Relaxed structures: In(101) on LaScO3(100) (orthorhombic perovskite structure)

The metal film is strained to fit the substrate, and the learned potential PET-MAD placed it. DFT then relaxed the substrate's upper half and the film's two nearest planes, with the rest of the film rigid.

The strained film alone (40 In atoms), relaxed in r2SCAN+rVV10:
40
Lattice="0 5.6646 0 -16.1427 0 0 0 0 32.3364" pbc="T T F"
In -15.748 3.86 18.343
In -12.494 3.866 18.343
In -14.121 1.027 18.351
In -10.882 1.038 18.36
In -7.657 1.03 18.363
In -4.443 1.038 18.365
In -1.217 1.033 18.359
In -9.259 3.864 18.362
In -6.048 3.863 18.449
In -2.838 3.871 18.359
In -15.726 3.893 21.348
In -12.512 3.892 21.348
In -7.666 1.048 21.356
In -4.429 1.047 21.358
In -14.119 1.06 21.357
In -10.896 1.058 21.362
In -1.2 1.058 21.361
In -9.287 3.888 21.369
In -6.047 3.88 21.436
In -2.809 3.888 21.367
In -15.735 0.487 24.15
In -12.507 0.487 24.15
In -9.278 0.487 24.15
In -6.05 0.487 24.15
In -2.821 0.487 24.15
In -14.121 3.319 24.15
In -10.893 3.319 24.15
In -7.664 3.319 24.15
In -4.436 3.319 24.15
In -1.207 3.319 24.15
In -15.736 2.192 26.85
In -12.507 2.192 26.85
In -9.278 2.192 26.85
In -6.05 2.192 26.85
In -2.821 2.192 26.85
In -14.121 5.024 26.85
In -10.893 5.024 26.85
In -7.664 5.024 26.85
In -4.436 5.024 26.85
In -1.207 5.024 26.85

The substrate's slab alone (16 La, 48 O and 16 Sc atoms), relaxed in r2SCAN+rVV10:
80
Lattice="0 5.6646 0 -16.1427 0 0 0 0 32.3364" pbc="T T F"
O -16.024 0.891 5.5
O -12.227 0.891 5.501
O -7.952 0.891 5.5
O -4.155 0.891 5.501
O -14.126 3.338 6.114
O -6.054 3.338 6.114
La -10.09 0.109 6.211
La -2.018 0.109 6.211
Sc -16.042 2.668 6.434
Sc -12.209 2.668 6.433
Sc -7.97 2.668 6.434
Sc -4.138 2.668 6.433
O -10.089 2.457 6.499
O -2.018 2.457 6.499
La -14.126 5.635 6.536
La -6.055 5.635 6.536
O -11.725 4.466 7.526
O -8.454 4.466 7.526
O -3.653 4.466 7.526
O -0.382 4.466 7.526
O -15.73 1.718 8.153
O -12.518 1.719 8.154
O -7.659 1.718 8.153
O -4.447 1.719 8.154
La -10.09 2.933 8.971
La -2.019 2.933 8.971
O -14.125 5.099 9.076
O -6.054 5.099 9.076
Sc -16.12 5.636 9.234
Sc -12.13 5.636 9.233
Sc -8.049 5.636 9.234
Sc -4.059 5.636 9.233
O -10.089 0.529 9.326
O -2.018 0.529 9.326
La -14.125 2.774 9.602
La -6.054 2.774 9.602
O -11.69 3.99 10.446
O -8.489 3.99 10.446
O -3.618 3.99 10.446
O -0.418 3.99 10.446
O -15.725 1.158 10.974
O -12.525 1.158 10.974
O -7.654 1.158 10.974
O -4.453 1.158 10.974
La -10.09 5.606 11.819
La -2.019 5.606 11.819
O -14.126 3.361 12.096
O -6.054 3.361 12.096
Sc -12.085 2.803 12.186
Sc -8.095 2.803 12.186
Sc -4.013 2.803 12.186
Sc -0.024 2.803 12.186
O -10.09 2.267 12.344
O -2.019 2.267 12.344
La -14.125 0.102 12.449
La -6.053 0.102 12.449
O -8.485 4.549 13.267
O -0.414 4.549 13.267
O -11.697 4.551 13.266
O -3.626 4.551 13.266
O -15.762 1.632 13.892
O -12.49 1.633 13.892
O -7.69 1.632 13.892
O -4.419 1.633 13.892
La -10.089 2.802 14.883
La -2.017 2.802 14.883
O -14.126 5.29 14.921
O -6.054 5.29 14.921
Sc -12.006 5.5 14.986
Sc -8.174 5.5 14.986
Sc -3.935 5.5 14.986
Sc -0.102 5.5 14.986
La -14.125 2.941 15.206
La -6.054 2.941 15.206
O -10.09 0.505 15.306
O -2.018 0.505 15.306
O -11.988 3.723 15.918
O -8.191 3.723 15.918
O -3.917 3.723 15.918
O -0.119 3.723 15.918

The strained film alone (40 In atoms), relaxed in r2SCAN+rVV10:
40
Lattice="0 5.6646 0 -16.1427 0 0 0 0 32.3364" pbc="T T F"
In -15.654 2.404 17.639
In -12.426 2.404 17.639
In -9.197 2.404 17.639
In -5.968 2.404 17.639
In -2.74 2.404 17.639
In -14.04 5.236 17.639
In -10.811 5.236 17.639
In -7.583 5.236 17.639
In -4.354 5.236 17.639
In -1.126 5.236 17.639
In -14.039 1.356 20.421
In -10.81 1.356 20.421
In -7.582 1.356 20.421
In -4.353 1.356 20.422
In -1.125 1.356 20.421
In -15.653 4.188 20.421
In -12.425 4.188 20.421
In -9.196 4.188 20.421
In -5.967 4.188 20.421
In -2.739 4.188 20.421
In -15.655 0.225 23.202
In -12.427 0.225 23.202
In -9.198 0.225 23.202
In -5.969 0.225 23.202
In -2.741 0.225 23.202
In -14.041 3.058 23.202
In -10.812 3.058 23.202
In -7.584 3.058 23.202
In -4.355 3.058 23.202
In -1.127 3.058 23.202
In -15.655 1.93 25.901
In -12.427 1.93 25.901
In -9.198 1.93 25.901
In -5.969 1.93 25.901
In -2.741 1.93 25.901
In -14.041 4.763 25.901
In -10.812 4.763 25.901
In -7.584 4.763 25.901
In -4.355 4.763 25.901
In -1.127 4.763 25.901
